Relaxed structures from a DFT study of HN(CH3)2 adsorbed on Ir(111)

They can include metastable forms and reference structures, such as a clean host or a free molecule. Learned potentials proposed many of the starting structures, and made any amorphous part.

A slab (C2H7Ir96N), relaxed in rev-vdW-DF2 with the first 64 atoms held:
106
Lattice="10.9144 0 0 -5.4572 9.4522 0 0 0 27.5" pbc="T T F"
Ir 1.364 0.788 6
Ir 4.093 0.788 6
Ir 6.822 0.788 6
Ir 9.55 0.788 6
Ir 0 3.151 6
Ir 2.729 3.151 6
Ir 5.457 3.151 6
Ir 8.186 3.151 6
Ir -1.364 5.514 6
Ir 1.364 5.514 6
Ir 4.093 5.514 6
Ir 6.822 5.514 6
Ir -2.729 7.877 6
Ir 0 7.877 6
Ir 2.729 7.877 6
Ir 5.457 7.877 6
Ir 0 0 8.228
Ir 2.729 0 8.228
Ir 5.457 0 8.228
Ir 8.186 0 8.228
Ir -1.364 2.363 8.228
Ir 1.364 2.363 8.228
Ir 4.093 2.363 8.228
Ir 6.822 2.363 8.228
Ir -2.729 4.726 8.228
Ir 0 4.726 8.228
Ir 2.729 4.726 8.228
Ir 5.457 4.726 8.228
Ir -4.093 7.089 8.228
Ir -1.364 7.089 8.228
Ir 1.364 7.089 8.228
Ir 4.093 7.089 8.228
Ir 0 1.575 10.456
Ir 2.729 1.575 10.456
Ir 5.457 1.575 10.456
Ir 8.186 1.575 10.456
Ir -1.364 3.938 10.456
Ir 1.364 3.938 10.456
Ir 4.093 3.938 10.456
Ir 6.822 3.938 10.456
Ir -2.729 6.301 10.456
Ir 0 6.301 10.456
Ir 2.729 6.301 10.456
Ir 5.457 6.301 10.456
Ir -4.093 8.665 10.456
Ir -1.364 8.665 10.456
Ir 1.364 8.665 10.456
Ir 4.093 8.665 10.456
Ir 1.364 0.788 12.684
Ir 4.093 0.788 12.684
Ir 6.822 0.788 12.684
Ir 9.55 0.788 12.684
Ir 0 3.151 12.684
Ir 2.729 3.151 12.684
Ir 5.457 3.151 12.684
Ir 8.186 3.151 12.684
Ir -1.364 5.514 12.684
Ir 1.364 5.514 12.684
Ir 4.093 5.514 12.684
Ir 6.822 5.514 12.684
Ir -2.729 7.877 12.684
Ir 0 7.877 12.684
Ir 2.729 7.877 12.684
Ir 5.457 7.877 12.684
Ir -1.36 2.361 14.898
Ir 1.369 2.358 14.902
Ir 4.098 2.357 14.897
Ir 6.825 2.357 14.9
Ir -2.721 4.724 14.897
Ir 0.003 4.724 14.897
Ir 2.733 4.724 14.9
Ir 5.462 4.724 14.9
Ir -4.083 7.087 14.898
Ir -1.359 7.098 14.928
Ir 1.363 7.088 14.899
Ir 4.097 7.085 14.901
Ir -2.712 9.444 14.925
Ir -0.008 9.442 14.926
Ir 2.73 9.449 14.898
Ir -5.451 9.45 14.9
Ir 0.009 1.569 17.083
Ir 2.736 1.591 17.079
Ir 5.473 1.59 17.078
Ir 8.199 1.568 17.081
Ir -1.352 3.929 17.082
Ir 1.376 3.931 17.084
Ir 4.106 3.933 17.083
Ir 6.835 3.931 17.086
Ir -2.731 6.277 17.08
Ir 0.026 6.274 17.081
Ir 2.741 6.293 17.085
Ir 5.469 6.292 17.083
Ir -4.102 8.652 17.073
Ir 1.399 8.653 17.073
Ir 4.106 8.657 17.083
Ir -1.353 8.664 17.206
N -1.351 8.529 19.393
H -1.367 7.504 19.483
H 0.755 8.537 19.641
H -3.456 8.601 19.645
H 2.852 0.698 19.912
H 5.409 0.658 19.914
C -0.13 9.027 20.073
C -2.556 9.065 20.073
H -2.501 8.848 21.153
H -0.189 8.808 21.152

A slab (C2H7Ir96N), relaxed in rev-vdW-DF2 with the first 64 atoms held:
106
Lattice="10.9144 0 0 -5.4572 9.4522 0 0 0 27.5" pbc="T T F"
Ir 1.364 0.788 6
Ir 4.093 0.788 6
Ir 6.822 0.788 6
Ir 9.55 0.788 6
Ir 0 3.151 6
Ir 2.729 3.151 6
Ir 5.457 3.151 6
Ir 8.186 3.151 6
Ir -1.364 5.514 6
Ir 1.364 5.514 6
Ir 4.093 5.514 6
Ir 6.822 5.514 6
Ir -2.729 7.877 6
Ir 0 7.877 6
Ir 2.729 7.877 6
Ir 5.457 7.877 6
Ir 0 0 8.228
Ir 2.729 0 8.228
Ir 5.457 0 8.228
Ir 8.186 0 8.228
Ir -1.364 2.363 8.228
Ir 1.364 2.363 8.228
Ir 4.093 2.363 8.228
Ir 6.822 2.363 8.228
Ir -2.729 4.726 8.228
Ir 0 4.726 8.228
Ir 2.729 4.726 8.228
Ir 5.457 4.726 8.228
Ir -4.093 7.089 8.228
Ir -1.364 7.089 8.228
Ir 1.364 7.089 8.228
Ir 4.093 7.089 8.228
Ir 0 1.575 10.456
Ir 2.729 1.575 10.456
Ir 5.457 1.575 10.456
Ir 8.186 1.575 10.456
Ir -1.364 3.938 10.456
Ir 1.364 3.938 10.456
Ir 4.093 3.938 10.456
Ir 6.822 3.938 10.456
Ir -2.729 6.301 10.456
Ir 0 6.301 10.456
Ir 2.729 6.301 10.456
Ir 5.457 6.301 10.456
Ir -4.093 8.665 10.456
Ir -1.364 8.665 10.456
Ir 1.364 8.665 10.456
Ir 4.093 8.665 10.456
Ir 1.364 0.788 12.684
Ir 4.093 0.788 12.684
Ir 6.822 0.788 12.684
Ir 9.55 0.788 12.684
Ir 0 3.151 12.684
Ir 2.729 3.151 12.684
Ir 5.457 3.151 12.684
Ir 8.186 3.151 12.684
Ir -1.364 5.514 12.684
Ir 1.364 5.514 12.684
Ir 4.093 5.514 12.684
Ir 6.822 5.514 12.684
Ir -2.729 7.877 12.684
Ir 0 7.877 12.684
Ir 2.729 7.877 12.684
Ir 5.457 7.877 12.684
Ir 0.005 0.008 14.928
Ir -1.347 2.354 14.926
Ir 1.356 2.353 14.926
Ir 4.095 2.36 14.898
Ir 6.828 2.361 14.9
Ir -2.724 4.721 14.902
Ir 0.005 4.72 14.897
Ir 2.732 4.72 14.9
Ir 5.461 4.724 14.899
Ir -4.09 7.087 14.897
Ir -1.36 7.087 14.901
Ir 1.369 7.087 14.9
Ir 4.101 7.087 14.897
Ir 0.004 9.448 14.901
Ir -2.73 9.451 14.899
Ir 2.739 9.45 14.898
Ir 2.764 1.564 17.073
Ir 5.47 1.568 17.083
Ir 8.176 1.563 17.073
Ir 4.106 3.931 17.081
Ir 6.831 3.932 17.083
Ir -1.357 3.954 17.079
Ir 1.38 3.953 17.077
Ir -2.717 6.294 17.084
Ir 0.013 6.296 17.083
Ir 2.742 6.294 17.086
Ir 5.47 6.292 17.082
Ir -4.067 8.636 17.081
Ir 4.091 8.64 17.08
Ir -1.352 8.656 17.085
Ir 1.376 8.655 17.083
Ir 0.012 1.575 17.206
N 0.015 1.44 19.393
H 0.011 0.414 19.483
H 2.122 1.472 19.64
H 8.824 1.486 19.645
H -1.258 3.046 19.913
H 1.3 3.036 19.915
C 1.231 1.951 20.072
C 9.719 1.961 20.074
H 1.174 1.731 21.152
H 9.777 1.744 21.154
